Crystal record: CuGaSiTe4 (I-4)

CuGaSiTe4 was modelled from CuInSiTe4 (I-4; itself a constructed crystal) by replacing In by Ga.

How was it computed?
The geometry is from HSE06 (VASP, 500 eV cutoff) under symmetry constraints. Values from r2SCAN (VASP) and the machine-learned potential MACE-MPA-0 follow a separate relaxation.

Computing times, on virtual CPUs of a shared Intel Xeon server
Method | k-points | One run
HSE06 (VASP) | 2×2×2 | not given
r2SCAN (VASP) | 6×6×6 | not given
rSCAN (GPAW) | 6×6×6 | 6.1 min on 2 CPUs
mTASK (VASP) | 6×6×6 | not given
DD-RSH-CAM (VASP) | 3×3×3 | not given
MACE-MPA-0 | n/a | under 1 s on 1 CPU
One run is the wall time to compute the 7-atom cell from scratch, at fixed geometry with those k-points, plus any analysis of its bands, orbitals and charges, which differs between methods. One run of DD-RSH-CAM (VASP) leaves out the run for its permittivity. Semilocal runs correct the energies, forces and stresses of HSE06 (VASP) for a coarse k-mesh, and a single run's time leaves them out.

Spin-orbit coupling is left out of the properties listed below, though the crystal holds Te. The HSE06 k-mesh is coarse, which can put its gap about 0.1 eV off.

What does the calculation predict?
Property | Method and value
Band gap (eV) | HSE06 gives 1.83, r2SCAN gives 1.20
Formation energy (eV/atom) | HSE06 gives −0.285, r2SCAN gives −0.235, MACE-MPA-0 gives −0.213
Volume per atom (Å³) | HSE06 gives 29.75, r2SCAN gives 29.56, MACE-MPA-0 gives 30.17
Bulk modulus (GPa) | HSE06 gives 32, r2SCAN gives 37, MACE-MPA-0 gives 32

In HSE06 the gap is indirect; the valence edge is mainly Te p. Local-orbital PBEsol+D3(BJ) in the program SIESTA disagrees on the band gap, giving 0.59 eV. PBEsol in the program VASP disagrees on the band gap, giving 0.73 eV.

What is known of its stability?
At 0 K, PBEsol in the program VASP finds no imaginary vibration at the zone centre.

Where are the atoms?
The crystal is tetragonal (I-4). Its primitive cell in JSON:
{"lattice_angstrom": [[-3.0421, 3.0421, 5.6251], [3.0421, -3.0421, 5.6251], [3.0421, 3.0421, -5.6251]], "species": ["Si", "Cu", "Ga", "Te", "Te", "Te", "Te"], "fractional": [[0.25, 0.75, 0.5], [0.0, 0.0, 0.0], [0.5, 0.5, 0.0], [0.8852, 0.3802, 0.9981], [0.6198, 0.6179, 0.5049], [0.3821, 0.887, 0.0019], [0.113, 0.1148, 0.4951]]}